Relaxed structures: Fm-3m GeTe(100) on P4/nmm SnO(001)

4 cells of GeTe(100) on 5 of SnO(001), with [01-1] along [120]; the film is strained by +1.0% and +1.0% in the plane and +0.1% along its normal. The learned potential PET-MAD placed the film on the substrate, for up to three pairs of terminations. DFT then relaxed up to 6 Å on each side of the interface, with the rest of the substrate held and the rest of the film rigid, and the same atoms of each slab alone.

The interface (32 Ge, 50 O, 50 Sn and 32 Te atoms), relaxed in r2SCAN+rVV10:
164
Lattice="3.7972 7.5945 0 -7.5945 3.7972 0 0 0 60.48" pbc="T T F"
Sn -3.802 1.901 7.204
Sn -0.005 1.901 7.204
Sn -3.802 5.698 7.204
Sn -0.005 5.698 7.204
Sn -3.802 9.496 7.204
O -0.006 0.004 8.366
O -1.905 1.902 8.366
O -3.803 3.801 8.366
O -0.006 3.801 8.366
O -5.702 5.699 8.366
O -1.905 5.699 8.366
O 1.892 5.699 8.366
O -3.803 7.598 8.366
O -0.006 7.598 8.366
O -1.905 9.496 8.366
Sn -5.7 3.8 9.518
Sn -1.903 3.8 9.518
Sn 1.894 3.8 9.518
Sn -1.903 7.598 9.518
Sn 1.894 7.598 9.518
Sn -3.797 1.899 12.11
Sn 0 1.899 12.11
Sn -3.797 5.696 12.11
Sn 0 5.696 12.11
Sn -3.797 9.493 12.11
O 0 0 13.261
O -1.899 1.899 13.261
O -3.797 3.797 13.261
O 0 3.797 13.261
O -5.696 5.696 13.261
O -1.899 5.696 13.261
O 1.899 5.696 13.261
O -3.797 7.594 13.261
O 0 7.594 13.261
O -1.899 9.493 13.261
Sn -5.696 3.797 14.413
Sn -1.899 3.797 14.413
Sn 1.899 3.797 14.413
Sn -1.899 7.594 14.413
Sn 1.899 7.594 14.413
Sn -3.797 1.899 16.88
Sn 0 1.899 16.88
Sn -3.797 5.696 16.88
Sn 0 5.696 16.88
Sn -3.797 9.493 16.88
O 0 0 18.032
O -1.899 1.899 18.032
O -3.797 3.797 18.032
O 0 3.797 18.032
O -5.696 5.696 18.032
O -1.899 5.696 18.032
O 1.899 5.696 18.032
O -3.797 7.594 18.032
O 0 7.594 18.032
O -1.899 9.493 18.032
Sn -5.696 3.797 19.184
Sn -1.899 3.797 19.184
Sn 1.899 3.797 19.184
Sn -1.899 7.594 19.184
Sn 1.899 7.594 19.184
Sn -3.797 1.899 21.651
Sn 0 1.899 21.651
Sn -3.797 5.696 21.651
Sn 0 5.696 21.651
Sn -3.797 9.493 21.651
O 0 0 22.803
O -1.899 1.899 22.803
O -3.797 3.797 22.803
O 0 3.797 22.803
O -5.696 5.696 22.803
O -1.899 5.696 22.803
O 1.899 5.696 22.803
O -3.797 7.594 22.803
O 0 7.594 22.803
O -1.899 9.493 22.803
Sn -5.696 3.797 23.955
Sn -1.899 3.797 23.955
Sn 1.899 3.797 23.955
Sn -1.899 7.594 23.955
Sn 1.899 7.594 23.955
Sn 0.004 1.921 26.49
Sn -3.778 5.74 26.519
Sn -0.034 5.697 26.522
Sn -3.745 9.474 26.507
Sn -0.009 9.462 26.514
O -1.903 1.863 27.638
O -7.539 3.799 27.605
O -3.802 3.806 27.593
O 1.912 5.685 27.582
O -5.686 5.762 27.639
O -0.043 3.808 27.674
O -1.92 5.706 27.729
O -3.767 7.621 27.726
O -0.002 7.564 27.709
O -1.864 9.482 27.721
Sn -5.669 3.844 28.798
Sn -1.944 3.766 28.817
Sn 1.884 3.837 28.813
Sn 1.951 7.557 28.785
Sn -1.882 7.596 28.874
Te -0.589 4.527 32.34
Te -4.402 6.449 32.304
Te -2.509 10.186 32.34
Te 1.251 8.382 32.374
Ge 0.058 1.82 32.457
Ge -3.607 3.344 32.483
Ge 2.102 5.218 32.456
Ge -1.82 7.502 32.458
Ge -4.503 6.282 35.128
Ge -2.693 10.286 35.142
Te 0.352 1.682 35.203
Te -3.453 3.609 35.24
Ge -0.789 4.621 35.16
Te 2.235 5.502 35.22
Ge 1.165 8.184 35.168
Te -1.557 7.382 35.266
Ge 0.344 1.702 38.276
Ge -3.453 3.601 38.276
Te -0.606 4.55 38.276
Ge 2.242 5.5 38.276
Te -4.403 6.449 38.276
Ge -1.555 7.398 38.276
Te 1.293 8.348 38.276
Te -2.504 10.246 38.276
Te 0.344 1.702 41.252
Te -3.453 3.601 41.252
Ge -0.606 4.55 41.252
Te 2.242 5.5 41.252
Ge -4.403 6.449 41.252
Te -1.555 7.398 41.252
Ge 1.293 8.348 41.252
Ge -2.504 10.246 41.252
Ge 0.344 1.702 44.228
Ge -3.453 3.601 44.228
Te -0.606 4.55 44.228
Ge 2.242 5.5 44.228
Te -4.403 6.449 44.228
Ge -1.555 7.398 44.228
Te 1.293 8.348 44.228
Te -2.504 10.246 44.228
Te 0.344 1.702 47.204
Te -3.453 3.601 47.204
Ge -0.606 4.55 47.204
Te 2.242 5.5 47.204
Ge -4.403 6.449 47.204
Te -1.555 7.398 47.204
Ge 1.293 8.348 47.204
Ge -2.504 10.246 47.204
Te -0.655 4.441 50.251
Te -4.452 6.34 50.251
Te 1.244 8.239 50.251
Te -2.554 10.137 50.251
Ge 0.38 1.793 50.367
Ge -3.417 3.691 50.367
Ge 2.279 5.59 50.367
Ge -1.518 7.489 50.367
Ge -0.543 4.709 53.023
Ge -4.341 6.607 53.023
Ge 1.355 8.506 53.023
Ge -2.442 10.405 53.023
Te 0.286 1.58 53.193
Te -3.512 3.479 53.193
Te 2.184 5.377 53.193
Te -1.613 7.276 53.193

The strained slab of Fm-3m GeTe(100) alone (32 Ge and 32 Te atoms), relaxed in r2SCAN+rVV10:
64
Lattice="3.7972 7.5945 0 -7.5945 3.7972 0 0 0 34.56" pbc="T T F"
Te -0.611 4.494 6.831
Te -4.408 6.393 6.831
Te 1.288 8.291 6.831
Te -2.509 10.19 6.831
Ge 0.108 1.774 7.055
Ge -3.689 3.672 7.055
Ge 2.006 5.571 7.055
Ge -1.791 7.469 7.055
Ge -0.78 4.587 9.639
Ge -4.577 6.485 9.639
Ge 1.119 8.384 9.639
Ge -2.679 10.283 9.639
Te 0.333 1.65 9.788
Te -3.464 3.549 9.788
Te 2.232 5.447 9.788
Te -1.565 7.346 9.788
Ge 0.291 1.68 12.817
Ge -3.506 3.579 12.817
Te -0.658 4.528 12.817
Ge 2.19 5.477 12.817
Te -4.455 6.427 12.817
Ge -1.607 7.376 12.817
Te 1.241 8.325 12.817
Te -2.557 10.224 12.817
Te 0.291 1.68 15.793
Te -3.506 3.579 15.793
Ge -0.658 4.528 15.793
Te 2.19 5.477 15.793
Ge -4.455 6.427 15.793
Te -1.607 7.376 15.793
Ge 1.241 8.325 15.793
Ge -2.557 10.224 15.793
Ge 0.291 1.68 18.769
Ge -3.506 3.579 18.769
Te -0.658 4.528 18.769
Ge 2.19 5.477 18.769
Te -4.455 6.427 18.769
Ge -1.607 7.376 18.769
Te 1.241 8.325 18.769
Te -2.557 10.224 18.769
Te 0.291 1.68 21.745
Te -3.506 3.579 21.745
Ge -0.658 4.528 21.745
Te 2.19 5.477 21.745
Ge -4.455 6.427 21.745
Te -1.607 7.376 21.745
Ge 1.241 8.325 21.745
Ge -2.557 10.224 21.745
Te -0.708 4.419 24.792
Te -4.505 6.318 24.792
Te 1.191 8.216 24.792
Te -2.606 10.115 24.792
Ge 0.328 1.77 24.908
Ge -3.469 3.669 24.908
Ge 2.227 5.568 24.908
Ge -1.571 7.466 24.908
Ge -0.596 4.686 27.564
Ge -4.393 6.585 27.564
Ge 1.303 8.483 27.564
Ge -2.495 10.382 27.564
Te 0.233 1.558 27.734
Te -3.564 3.456 27.734
Te 2.132 5.355 27.734
Te -1.666 7.253 27.734
